Relaxed structures from a DFT study of interstitial H in amorphous Ga-Zn oxide (Ga:Zn = 5:1)

They can include metastable forms and reference structures, such as a clean host or a free molecule. Learned potentials proposed many of the starting structures, and made any amorphous part.

A periodic cell (Ga60HO102Zn12, charge +1), relaxed in r2SCAN:
175
Lattice="12.78 0 0 0 12.78 0 0 0 12.78" pbc="T T T"
Zn 9.437 3.909 0.109
O 12.12 5.469 0.279
Ga 1.028 6.178 0.338
Ga 9.982 8.721 0.275
O 6.796 5.233 0.443
O 1.802 4.519 0.536
Ga 7.219 9.273 0.615
O 4.979 2.205 0.709
O 10.808 10.422 0.662
O 8.24 2.443 0.77
O 10.978 2.75 0.85
O 8.381 7.821 0.761
Ga 0.077 3.479 0.935
O 0.692 9.502 0.945
O 2.285 12.588 0.908
Zn 4.904 4.332 1.286
Ga 8.083 12.377 1.318
Ga 0.58 0.231 1.371
Ga 8.008 6.171 1.44
Zn 4.062 0.555 1.474
O 9.581 5.284 1.479
Ga 6.596 2.228 1.58
Ga 4.595 7.547 1.551
O 10.984 8.212 1.833
O 7.87 10.612 1.794
O 6.145 8.41 2.03
O 9.571 0.301 2.128
O 0.806 1.995 2.062
O 1.285 6.787 2.061
O 6.781 0.533 2.245
Ga 9.68 2.199 2.184
Zn 10.972 6.33 2.223
O 3.365 8.815 2.215
O 4.343 5.927 2.263
Ga 1.536 8.615 2.284
Ga 11.749 9.931 2.259
O 12.622 4.394 2.685
O 12.452 11.981 2.658
O 6.009 3.495 2.764
O 4.59 11.948 2.857
O 3.804 1.782 3.239
O 7.319 6.196 3.16
Ga 1.385 5.37 3.254
O 8.711 3.309 3.411
O 11.009 1.778 3.548
Ga 2.048 2.037 3.49
O 0.32 9.246 3.497
Ga 8.563 10.41 3.475
O 10.392 10.676 3.546
Ga 10.857 12.619 3.471
H 0.947 12.453 3.736
O 2.748 4.283 3.833
Ga 6.744 7.909 3.776
Ga 7.117 4.507 3.883
Ga 5.987 12.716 3.873
O 1.756 0.163 4.04
Ga 12.236 3.029 3.952
O 8.458 8.664 4.028
Ga 3.857 8.992 4.025
Zn 4.188 5.739 4.221
O 10.725 6.469 4.226
Ga 3.322 11.976 4.172
Ga 4.85 2.749 4.428
O 7.48 11.643 4.399
O 5.554 9.335 4.521
O 3.182 7.388 4.61
O 2.701 10.294 4.625
O 6.335 1.596 4.78
O 0.995 2.685 4.868
O 5.472 4.449 4.987
O 0.847 5.622 5.013
Ga 9.821 7.849 5.01
Ga 9.426 3.57 5.073
Ga 0.985 9.792 5.118
O 11.215 3.897 5.311
O 10.396 12.56 5.339
Ga 11.859 5.632 5.383
O 4.491 12.602 5.423
O 8.136 4.813 5.495
O 6.276 7.208 5.483
Ga 2.097 4.095 5.729
Zn 10.8 10.704 5.724
O 11.181 8.809 5.829
O 0.032 11.184 5.768
O 3.602 2.603 5.997
O 9.01 2.185 6.199
Ga 7.544 11.402 6.215
O 1.141 8.34 6.257
Ga 7.209 1.656 6.428
Ga 5.646 8.826 6.399
O 3.278 5.437 6.473
Ga 7.443 6.195 6.493
Ga 2.674 7.195 6.465
O 8.938 10.271 6.493
Ga 10.377 1.031 6.645
O 8.921 7.356 6.581
Ga 3.775 0.896 6.747
O 12.239 1.329 6.948
O 6.055 10.585 6.927
Zn 4.968 4.414 6.995
Ga 0.438 12.495 6.97
O 11.819 6.282 7.11
Ga 12.311 8.071 7.092
O 3.971 8.437 7.081
O 7.24 0.046 7.298
O 2.192 12.768 7.328
O 6.232 2.808 7.368
O 1.269 4.052 7.43
Ga 8.524 8.873 7.62
O 6.304 5.707 7.861
Ga 0.027 2.759 8.021
O 6.779 8.369 7.956
O 4.506 0.305 8.37
O 9.861 0.852 8.401
Ga 5.789 11.681 8.43
O 12.209 11.685 8.383
O 11.202 3.61 8.488
Ga 11.176 5.433 8.615
O 2.068 7.458 8.626
Ga 3.311 9.015 8.729
O 1.91 10.288 8.669
Ga 2.59 3.748 8.836
O 12.055 8.71 8.768
O 4.409 3.808 8.895
Ga 5.966 7.112 9.015
Ga 2.939 11.967 8.957
O 1.466 2.275 9.088
O 9.644 6.381 9.068
Ga 6.183 3.052 9.165
O 9.177 9.408 9.219
Ga 0.193 10.232 9.233
O 4.331 10.659 9.24
Zn 9.614 2.635 9.3
O 7.984 3.764 9.386
Ga 11.073 12.74 9.408
O 4.565 8.01 9.843
Zn 10.47 8.144 9.808
O 6.998 11.441 9.934
O 12.268 5.983 10.029
Ga 1.301 6.518 9.953
Ga 8.417 5.396 10.067
O 12.177 1.111 10.251
O 2.129 4.902 10.257
O 6.842 6.356 10.501
Ga 8.643 10.653 10.475
O 2.033 12.556 10.463
O 6.319 1.965 10.619
O 10.28 11.629 10.668
Ga 1.28 1.483 10.755
O 0.011 10.268 11.089
O 9.752 2.055 11.168
O 2.891 2.311 11.361
O 9.681 5.025 11.366
Ga 4.534 8.952 11.453
Zn 7.943 1.608 11.608
Zn 4.69 1.706 11.596
Ga 11.183 6.043 11.607
Ga 6.174 11.706 11.61
O 1.341 7.34 11.706
O 10.839 7.837 11.654
O 2.917 9.794 11.688
Ga 2.775 4.056 11.803
Ga 11.411 1.731 11.928
Ga 5.729 5.924 11.934
O 0.27 2.638 12.034
Ga 1.214 9.203 12.03
O 8.585 9.741 12.035
Zn 2.877 11.77 12.039
O 4.466 4.634 12.116
Ga 11.508 11.305 12.05
O 4.666 12.553 12.071
O 5.876 9.952 12.236
O 7.67 12.557 12.333
O 4.754 7.432 12.499
O 12.114 0.117 12.743

A periodic cell (Ga60HO102Zn12, charge +1), relaxed in HSE06:
175
Lattice="12.78 0 0 0 12.78 0 0 0 12.78" pbc="T T T"
Zn 9.447 3.925 0.132
O 12.113 5.468 0.268
Ga 1.013 6.173 0.343
Ga 9.981 8.727 0.27
O 6.79 5.253 0.441
O 1.789 4.518 0.517
Ga 7.221 9.285 0.62
O 10.825 10.416 0.65
O 4.994 2.201 0.714
O 8.241 2.448 0.772
O 10.975 2.75 0.846
O 8.378 7.837 0.765
Ga 0.081 3.468 0.932
O 0.7 9.49 0.944
O 2.281 12.59 0.905
Zn 4.919 4.339 1.284
Ga 8.085 12.381 1.321
Ga 0.577 0.228 1.362
Ga 7.993 6.19 1.44
Zn 4.05 0.572 1.482
O 9.563 5.307 1.488
Ga 4.603 7.552 1.549
Ga 6.604 2.227 1.59
O 10.979 8.226 1.829
O 7.876 10.619 1.797
O 6.145 8.418 2.034
O 9.571 0.302 2.129
O 0.808 1.985 2.056
O 1.28 6.779 2.064
Ga 9.681 2.195 2.182
Zn 10.94 6.356 2.242
O 3.359 8.797 2.225
O 6.795 0.538 2.256
O 4.352 5.935 2.257
Ga 1.531 8.605 2.282
Ga 11.749 9.935 2.255
O 12.629 4.378 2.675
O 12.453 11.985 2.654
O 6.015 3.496 2.764
O 4.59 11.967 2.862
O 3.79 1.803 3.239
O 7.308 6.202 3.159
Ga 1.369 5.364 3.257
O 8.709 3.306 3.405
O 11.014 1.779 3.535
Ga 2.033 2.015 3.49
O 0.326 9.255 3.492
Ga 8.566 10.413 3.475
O 10.392 10.683 3.54
Ga 10.861 12.623 3.464
H 0.953 12.441 3.716
O 2.74 4.303 3.845
Ga 6.746 7.917 3.78
Ga 12.23 3.034 3.948
Ga 7.108 4.514 3.88
Ga 5.991 12.717 3.873
O 1.756 0.146 4.027
O 8.459 8.671 4.036
Ga 3.851 8.982 4.029
Zn 4.179 5.732 4.208
O 10.719 6.482 4.241
Ga 3.324 11.966 4.172
Ga 4.84 2.743 4.442
O 7.474 11.634 4.402
O 5.543 9.325 4.526
O 3.189 7.385 4.624
O 2.7 10.287 4.617
O 6.321 1.588 4.788
O 0.991 2.688 4.853
O 5.464 4.443 4.982
O 0.825 5.609 5.009
Ga 9.814 7.857 5.026
Ga 9.411 3.564 5.066
Ga 0.987 9.785 5.117
O 11.197 3.901 5.292
O 10.417 12.566 5.333
Ga 11.844 5.629 5.387
O 4.478 12.599 5.422
O 8.13 4.815 5.486
O 6.287 7.219 5.484
Ga 2.094 4.099 5.724
Zn 10.803 10.705 5.72
O 11.178 8.808 5.833
O 0.042 11.17 5.786
O 3.598 2.591 5.997
O 9.008 2.174 6.184
Ga 7.54 11.396 6.214
O 1.141 8.332 6.255
Ga 7.207 1.651 6.428
Ga 5.642 8.824 6.401
O 3.261 5.436 6.489
Ga 7.441 6.196 6.489
Ga 2.681 7.196 6.468
O 8.935 10.272 6.497
Ga 10.383 1.032 6.638
O 8.914 7.359 6.59
Ga 3.768 0.885 6.746
O 6.062 10.576 6.934
O 12.243 1.324 6.952
Zn 4.967 4.416 6.996
Ga 0.437 12.488 6.979
O 11.814 6.284 7.109
Ga 12.312 8.07 7.088
O 3.971 8.437 7.086
O 7.24 0.041 7.288
O 2.186 12.771 7.34
O 6.248 2.81 7.37
O 1.275 4.03 7.422
Ga 8.514 8.878 7.621
O 6.301 5.718 7.854
Ga 0.031 2.753 8.02
O 6.776 8.366 7.954
O 4.506 0.289 8.358
O 9.876 0.855 8.392
Ga 5.786 11.672 8.431
O 12.213 11.685 8.392
O 11.216 3.614 8.488
Ga 11.189 5.432 8.618
O 2.071 7.469 8.645
Ga 3.313 9.016 8.733
O 1.913 10.289 8.681
Ga 2.59 3.75 8.831
O 12.053 8.719 8.756
O 4.408 3.794 8.884
Ga 5.972 7.114 9.015
Ga 2.941 11.966 8.959
O 1.459 2.289 9.1
O 9.657 6.368 9.078
Ga 6.19 3.055 9.161
O 9.164 9.398 9.222
Ga 0.196 10.231 9.233
O 4.328 10.657 9.237
Zn 9.624 2.638 9.301
O 7.989 3.768 9.382
Ga 11.075 12.742 9.407
O 4.577 8.018 9.845
Zn 10.472 8.141 9.799
O 7.001 11.438 9.936
O 12.274 5.988 10.03
Ga 1.308 6.521 9.964
Ga 8.422 5.391 10.071
O 2.14 4.908 10.248
O 12.184 1.096 10.258
O 6.839 6.342 10.495
Ga 8.645 10.648 10.473
O 2.048 12.565 10.464
O 6.324 1.984 10.619
O 10.285 11.619 10.658
Ga 1.287 1.484 10.756
O 0.02 10.262 11.088
O 9.761 2.035 11.158
O 2.895 2.32 11.359
O 9.68 5.023 11.371
Ga 4.539 8.955 11.454
Zn 7.947 1.61 11.613
Zn 4.696 1.708 11.6
Ga 11.18 6.043 11.601
Ga 6.182 11.706 11.611
O 1.337 7.337 11.716
O 10.819 7.831 11.65
O 2.923 9.788 11.696
Ga 2.777 4.061 11.796
Ga 11.412 1.722 11.927
Ga 5.725 5.93 11.93
O 0.271 2.617 12.042
Ga 1.222 9.2 12.032
O 8.586 9.752 12.04
Ga 11.513 11.302 12.039
Zn 2.89 11.773 12.04
O 4.461 4.648 12.119
O 4.676 12.553 12.055
O 5.883 9.953 12.233
O 7.665 12.561 12.342
O 4.766 7.44 12.501
O 12.105 0.11 12.744

A periodic cell (Ga60HO102Zn12, charge +1), relaxed in r2SCAN:
175
Lattice="12.78 0 0 0 12.78 0 0 0 12.78" pbc="T T T"
Zn 9.399 3.944 0.209
O 12.136 5.336 0.193
Ga 9.973 8.744 0.233
Ga 0.994 6.138 0.316
O 11.766 0.135 0.389
O 6.828 5.211 0.447
O 1.788 4.466 0.532
O 10.871 10.43 0.528
O 4.997 2.196 0.709
Ga 7.182 9.25 0.658
O 8.267 2.406 0.786
O 8.386 7.832 0.82
O 10.956 2.751 0.899
Ga 0.055 3.476 0.938
O 0.708 9.52 0.926
O 2.229 12.643 0.878
H 11.031 0.002 1.052
Zn 4.921 4.293 1.295
Ga 8.082 12.342 1.344
Zn 4.073 0.538 1.488
Ga 7.99 6.187 1.466
Ga 6.614 2.19 1.585
O 9.581 5.318 1.55
Ga 4.571 7.511 1.565
Ga 0.66 0.204 1.688
O 11 8.249 1.767
O 7.816 10.596 1.835
O 1.289 6.764 2.023
O 9.656 0.235 2.072
O 6.118 8.375 2.061
O 0.803 1.997 2.245
Ga 9.694 2.144 2.246
O 3.359 8.822 2.164
Ga 11.753 9.959 2.204
O 6.817 0.516 2.298
O 4.324 5.879 2.251
Zn 10.843 6.461 2.338
Ga 1.528 8.599 2.26
O 12.627 4.375 2.679
O 12.421 11.873 2.71
O 6.06 3.481 2.761
O 4.551 11.966 2.9
O 3.856 1.795 3.22
Ga 1.388 5.352 3.226
O 7.304 6.195 3.18
O 8.745 3.287 3.43
O 0.302 9.196 3.473
Ga 8.565 10.39 3.502
O 10.365 10.632 3.453
O 11.016 1.676 3.623
Ga 10.862 12.477 3.617
Ga 2.139 2.113 3.652
O 2.739 4.25 3.821
Ga 6.748 7.912 3.812
Ga 12.266 2.969 3.907
Ga 7.147 4.506 3.897
Ga 5.998 12.686 3.929
Ga 3.875 9.079 3.962
O 8.456 8.666 4.099
Zn 4.212 5.737 4.221
O 10.74 6.615 4.301
Ga 3.31 12.057 4.255
O 1.8 0.331 4.412
Ga 4.934 2.747 4.407
O 7.515 11.637 4.441
O 3.241 7.436 4.529
O 5.564 9.362 4.53
O 2.685 10.339 4.582
O 6.405 1.598 4.787
O 0.979 2.763 4.957
O 5.51 4.458 4.979
O 0.874 5.66 4.99
Ga 9.455 3.578 5.093
Ga 9.866 8.006 5.142
Ga 0.943 9.829 5.065
O 11.239 3.928 5.232
Ga 11.876 5.656 5.345
O 10.373 12.429 5.446
O 8.158 4.812 5.513
O 6.268 7.22 5.507
O 4.608 12.585 5.455
Ga 2.109 4.169 5.745
O 0.131 11.243 5.834
O 3.684 2.625 5.951
O 11.25 8.908 5.975
Ga 0.88 0.112 6.076
O 9.079 2.177 6.204
O 1.176 8.356 6.204
Ga 7.634 11.403 6.258
Ga 7.279 1.64 6.435
O 3.314 5.492 6.393
Ga 2.714 7.25 6.35
Ga 5.636 8.85 6.406
Ga 7.434 6.193 6.505
Zn 10.983 10.814 6.459
Ga 10.47 1.023 6.614
O 8.917 7.36 6.635
O 8.979 10.239 6.613
Ga 3.95 0.957 6.763
O 12.336 1.324 6.765
O 6.122 10.585 6.949
Zn 4.934 4.364 6.994
O 11.873 6.247 7.097
Ga 12.412 8.025 7.124
O 3.956 8.465 7.073
O 7.347 0.052 7.332
O 2.281 0.176 7.271
O 6.233 2.752 7.364
O 1.375 3.974 7.467
Ga 8.472 8.842 7.693
Ga 0.018 2.757 7.871
O 6.268 5.675 7.854
O 6.726 8.345 7.982
O 11.733 11.384 8.301
O 4.572 0.304 8.398
O 10.033 0.964 8.399
O 11.202 3.591 8.395
Ga 5.773 11.631 8.455
Ga 11.184 5.409 8.585
O 2.026 7.486 8.638
O 1.845 10.343 8.594
Ga 3.244 9.024 8.716
O 12.135 8.586 8.827
O 4.352 3.67 8.862
Ga 2.897 11.984 8.859
Ga 2.529 3.587 8.985
Ga 5.91 7.075 9.015
O 9.648 6.317 9.081
Ga 0.12 10.249 9.137
O 1.173 2.271 9.226
Ga 6.157 2.975 9.163
O 4.264 10.649 9.176
Zn 9.603 2.671 9.266
O 9.118 9.306 9.31
O 7.958 3.73 9.389
Ga 10.986 12.616 9.415
O 4.525 8 9.842
Zn 10.502 8.098 9.79
Ga 1.278 6.509 9.945
O 12.26 5.91 10.022
O 6.929 11.393 9.981
Ga 8.397 5.361 10.077
O 2.137 4.905 10.279
O 2.135 12.556 10.449
O 6.822 6.326 10.493
Ga 8.562 10.584 10.512
O 6.317 1.924 10.639
O 12.186 0.42 10.71
O 10.085 11.643 10.719
Ga 1.262 1.37 10.83
O 0.015 10.303 11.027
O 9.784 2.007 11.118
O 2.892 2.347 11.231
O 9.633 4.978 11.404
Ga 4.503 8.909 11.464
Zn 7.963 1.584 11.609
Zn 4.669 1.686 11.602
Ga 11.155 5.987 11.588
O 10.813 7.78 11.649
O 1.296 7.323 11.703
O 2.886 9.761 11.668
Ga 6.136 11.689 11.67
Ga 2.796 4.064 11.815
Ga 5.746 5.903 11.949
Ga 11.522 11.393 11.908
Ga 11.339 1.681 12.01
Ga 1.16 9.194 11.995
Zn 2.874 11.713 12.047
O 0.244 2.449 12.101
O 4.495 4.598 12.119
O 8.515 9.713 12.088
O 4.636 12.548 12.165
O 5.82 9.932 12.278
O 7.625 12.559 12.374
O 4.755 7.396 12.511

A periodic cell (Ga60HO102Zn12, charge +1), relaxed in HSE06:
175
Lattice="12.78 0 0 0 12.78 0 0 0 12.78" pbc="T T T"
Zn 9.413 3.96 0.232
O 12.136 5.323 0.173
Ga 9.971 8.754 0.227
Ga 0.982 6.133 0.32
O 11.764 0.131 0.382
O 6.819 5.231 0.445
O 1.778 4.466 0.51
O 10.889 10.428 0.51
O 5.015 2.193 0.718
Ga 7.182 9.262 0.665
O 8.269 2.412 0.786
O 8.381 7.846 0.824
O 10.957 2.749 0.89
Ga 0.055 3.473 0.923
O 0.713 9.51 0.922
O 2.228 12.639 0.883
H 11.033 12.777 1.041
Zn 4.936 4.293 1.289
Ga 8.084 12.345 1.347
Zn 4.061 0.556 1.496
Ga 7.973 6.204 1.463
Ga 6.626 2.19 1.601
O 9.565 5.346 1.558
Ga 4.578 7.514 1.559
Ga 0.655 0.204 1.674
O 10.993 8.269 1.763
O 7.815 10.604 1.841
O 1.281 6.757 2.024
O 9.66 0.237 2.063
O 6.116 8.382 2.069
O 0.806 1.982 2.247
Ga 9.697 2.14 2.237
O 4.331 5.884 2.234
O 3.354 8.804 2.172
Ga 11.754 9.969 2.195
O 6.834 0.52 2.311
Ga 1.523 8.591 2.253
Zn 10.793 6.504 2.367
O 12.635 4.357 2.661
O 12.418 11.877 2.698
O 6.065 3.482 2.765
O 4.552 11.991 2.911
O 3.841 1.823 3.221
Ga 1.368 5.345 3.224
O 7.294 6.203 3.179
O 8.744 3.283 3.416
O 10.361 10.644 3.437
O 0.311 9.207 3.465
Ga 8.567 10.395 3.502
O 11.018 1.677 3.609
Ga 10.863 12.482 3.604
Ga 2.125 2.087 3.662
O 2.73 4.278 3.836
Ga 6.751 7.921 3.817
Ga 12.261 2.972 3.896
Ga 7.135 4.516 3.894
Ga 6.005 12.688 3.933
Ga 3.874 9.069 3.96
O 8.458 8.675 4.109
Zn 4.199 5.723 4.194
O 10.726 6.627 4.321
Ga 3.317 12.046 4.267
O 1.811 0.321 4.437
Ga 4.926 2.741 4.422
O 7.511 11.627 4.448
O 3.255 7.431 4.534
O 5.555 9.354 4.537
O 2.69 10.33 4.576
O 6.395 1.594 4.793
O 0.974 2.773 4.941
O 5.499 4.457 4.974
O 0.847 5.654 4.981
Ga 9.441 3.57 5.077
Ga 0.951 9.819 5.063
O 11.222 3.932 5.206
Ga 9.853 8.013 5.166
Ga 11.857 5.653 5.349
O 10.403 12.432 5.439
O 8.152 4.812 5.5
O 6.282 7.231 5.509
O 4.61 12.579 5.459
Ga 2.091 4.185 5.736
O 0.151 11.226 5.845
O 3.691 2.609 5.957
O 11.246 8.906 5.981
Ga 0.884 0.095 6.094
O 9.082 2.168 6.187
O 1.177 8.343 6.201
Ga 2.724 7.253 6.341
Ga 7.627 11.396 6.263
Ga 7.282 1.637 6.434
O 3.288 5.493 6.414
Ga 5.631 8.847 6.41
Ga 7.43 6.19 6.501
Zn 10.989 10.814 6.46
Ga 10.479 1.025 6.605
O 8.906 7.36 6.649
O 8.972 10.235 6.621
Ga 3.948 0.943 6.766
O 12.348 1.323 6.763
Zn 4.927 4.363 6.993
O 6.125 10.577 6.963
O 11.866 6.248 7.095
Ga 12.41 8.022 7.121
O 3.952 8.464 7.078
O 7.358 0.052 7.32
O 2.283 0.17 7.283
O 6.252 2.756 7.366
O 1.377 3.953 7.457
Ga 8.458 8.845 7.7
O 6.262 5.683 7.846
Ga 0.025 2.746 7.877
O 6.718 8.342 7.981
O 11.738 11.385 8.303
O 4.573 0.282 8.392
O 10.052 0.968 8.387
O 11.22 3.594 8.398
Ga 5.764 11.609 8.468
Ga 11.198 5.407 8.589
O 1.846 10.347 8.602
O 2.019 7.507 8.672
Ga 3.24 9.021 8.722
O 12.125 8.597 8.812
O 4.353 3.658 8.855
Ga 2.896 11.979 8.867
Ga 2.532 3.598 8.97
Ga 5.913 7.074 9.016
O 9.662 6.302 9.092
Ga 0.122 10.247 9.134
O 1.181 2.282 9.233
Ga 6.168 2.981 9.158
O 4.257 10.64 9.184
Zn 9.616 2.67 9.265
O 9.099 9.291 9.319
O 7.967 3.734 9.383
Ga 10.983 12.613 9.411
O 4.535 8.002 9.844
Zn 10.502 8.096 9.785
O 12.265 5.918 10.024
Ga 1.283 6.512 9.963
O 6.928 11.387 9.987
Ga 8.404 5.356 10.081
O 2.145 4.907 10.268
O 6.819 6.309 10.485
Ga 8.561 10.578 10.513
O 2.139 12.562 10.452
O 6.323 1.946 10.639
O 12.182 0.405 10.709
O 10.087 11.629 10.705
Ga 1.276 1.377 10.831
O 0.022 10.296 11.022
O 9.791 1.989 11.109
O 2.896 2.349 11.245
O 9.632 4.975 11.411
Ga 4.508 8.913 11.461
Zn 7.967 1.587 11.614
Zn 4.682 1.691 11.61
Ga 11.15 5.987 11.583
O 10.792 7.772 11.649
O 1.291 7.321 11.716
O 2.891 9.758 11.677
Ga 6.142 11.689 11.676
Ga 2.799 4.068 11.805
Ga 5.741 5.908 11.942
Ga 11.528 11.395 11.89
Ga 11.341 1.672 12.004
Ga 1.167 9.193 11.994
Zn 2.885 11.719 12.049
O 0.245 2.429 12.103
O 4.491 4.609 12.117
O 8.515 9.726 12.097
O 4.645 12.549 12.156
O 5.827 9.932 12.275
O 7.622 12.563 12.382
O 4.768 7.405 12.51

A periodic cell (Ga60HO102Zn12, charge +1), relaxed in r2SCAN:
175
Lattice="12.78 0 0 0 12.78 0 0 0 12.78" pbc="T T T"
O 12.123 0.082 0.01
Zn 9.464 3.867 0.13
O 12.123 5.391 0.258
Ga 1.008 6.145 0.335
Ga 9.956 8.689 0.279
O 1.798 4.482 0.539
O 6.792 5.204 0.457
O 10.787 10.377 0.638
O 4.992 2.187 0.729
Ga 7.186 9.247 0.66
O 8.242 2.414 0.797
O 8.361 7.802 0.812
O 10.99 2.702 0.899
Ga 0.08 3.444 0.935
O 0.677 9.456 0.934
O 2.323 12.569 0.914
Zn 4.898 4.296 1.29
Ga 8.05 12.342 1.337
Ga 0.63 0.171 1.413
Zn 4.08 0.528 1.506
O 9.584 5.258 1.501
Ga 8.002 6.136 1.453
Ga 6.603 2.207 1.61
Ga 4.579 7.524 1.575
O 10.973 8.194 1.831
O 7.811 10.596 1.855
O 1.304 6.756 2.049
O 9.563 0.269 2.099
O 6.121 8.393 2.075
O 0.803 1.927 2.157
Ga 9.681 2.155 2.207
O 3.364 8.824 2.206
Ga 11.77 9.903 2.225
O 6.776 0.511 2.292
O 4.34 5.893 2.26
Zn 10.896 6.355 2.292
Ga 1.538 8.588 2.281
O 12.484 11.829 2.555
O 12.641 4.346 2.678
O 6.024 3.489 2.783
O 4.567 11.951 2.944
O 3.817 1.784 3.242
Ga 1.401 5.332 3.234
O 7.335 6.195 3.182
Ga 10.942 12.508 3.293
O 8.735 3.282 3.416
O 0.309 9.184 3.495
Ga 8.591 10.409 3.503
O 10.393 10.699 3.497
O 11.033 1.635 3.597
Ga 2.066 1.966 3.596
Ga 6.764 7.914 3.807
Ga 12.251 2.953 3.901
O 2.777 4.292 3.861
Ga 7.118 4.513 3.906
Ga 5.997 12.72 3.943
Ga 3.874 9.069 4.006
O 8.471 8.688 4.103
Zn 4.208 5.755 4.223
O 10.738 6.551 4.285
Ga 3.319 12.026 4.29
O 1.784 0.263 4.445
Ga 4.869 2.768 4.423
O 7.598 11.713 4.488
O 3.245 7.433 4.583
O 5.575 9.364 4.555
O 2.68 10.321 4.645
O 6.371 1.628 4.793
O 0.987 2.725 4.905
O 5.491 4.468 4.998
O 0.861 5.639 4.99
Ga 9.431 3.574 5.075
Ga 9.877 7.955 5.102
Ga 0.923 9.827 5.093
O 11.224 3.881 5.235
H 9.389 12.453 5.205
Ga 11.872 5.613 5.357
O 8.149 4.808 5.516
O 6.284 7.212 5.503
O 10.327 12.507 5.462
O 4.609 12.594 5.483
Ga 2.114 4.145 5.728
O 0.036 11.248 5.799
O 3.657 2.626 5.998
O 11.221 8.886 5.974
Ga 0.851 0.083 6.093
O 9.042 2.149 6.163
O 1.155 8.351 6.226
Ga 7.501 11.356 6.301
Ga 2.695 7.232 6.403
Ga 5.626 8.812 6.422
Ga 7.23 1.643 6.45
O 3.292 5.476 6.465
Ga 7.458 6.203 6.513
Zn 10.958 10.769 6.516
O 8.929 7.376 6.622
O 8.947 10.294 6.63
Ga 10.465 1.131 6.718
Ga 3.909 0.946 6.788
O 12.32 1.316 6.811
Zn 4.97 4.408 7.001
O 6.014 10.568 6.986
O 11.844 6.224 7.101
Ga 12.384 7.999 7.128
O 3.954 8.445 7.105
O 7.256 0.044 7.331
O 2.257 0.11 7.264
O 6.232 2.78 7.386
O 1.309 4.034 7.43
Ga 8.506 8.852 7.699
O 6.306 5.701 7.869
Ga 0.065 2.727 7.967
O 6.758 8.355 7.983
O 11.719 11.372 8.311
O 4.519 0.312 8.434
O 9.893 0.912 8.428
O 11.218 3.553 8.43
Ga 5.73 11.647 8.498
Ga 11.183 5.382 8.604
O 2.028 7.478 8.646
O 1.819 10.325 8.62
Ga 3.238 9.027 8.739
O 12.116 8.571 8.826
Ga 2.589 3.729 8.867
O 4.409 3.784 8.894
Ga 2.85 11.983 8.893
Ga 5.931 7.096 9.032
O 1.43 2.278 9.116
O 9.65 6.325 9.066
Ga 6.182 3.025 9.185
Ga 0.094 10.228 9.171
O 4.234 10.66 9.226
O 9.167 9.355 9.303
Zn 9.633 2.648 9.364
O 7.983 3.743 9.395
Ga 11.013 12.648 9.411
Zn 10.492 8.087 9.812
O 4.537 8.011 9.851
O 12.258 5.905 10.036
Ga 1.273 6.511 9.959
O 6.953 11.384 9.97
Ga 8.402 5.378 10.078
O 12.168 0.968 10.27
O 2.139 4.907 10.265
O 6.826 6.337 10.51
Ga 8.613 10.621 10.531
O 2.028 12.544 10.454
O 6.321 1.953 10.647
Ga 1.264 1.447 10.761
O 10.171 11.681 10.769
O 12.748 10.271 11.056
O 9.76 2.069 11.224
O 2.886 2.298 11.347
O 9.652 5 11.388
Ga 4.497 8.917 11.476
Zn 7.942 1.585 11.638
Zn 4.682 1.689 11.614
Ga 11.172 5.994 11.613
O 1.301 7.319 11.708
O 10.815 7.786 11.67
O 2.878 9.768 11.672
Ga 6.145 11.671 11.65
Ga 2.776 4.04 11.804
Ga 11.413 1.651 11.947
O 0.259 2.575 12.044
Ga 5.726 5.902 11.951
Ga 1.163 9.191 12.001
Zn 2.872 11.746 12.021
O 4.471 4.603 12.117
O 8.527 9.707 12.085
Ga 11.487 11.298 12.055
O 4.651 12.541 12.101
O 5.827 9.926 12.284
O 7.634 12.538 12.359
O 4.745 7.403 12.522
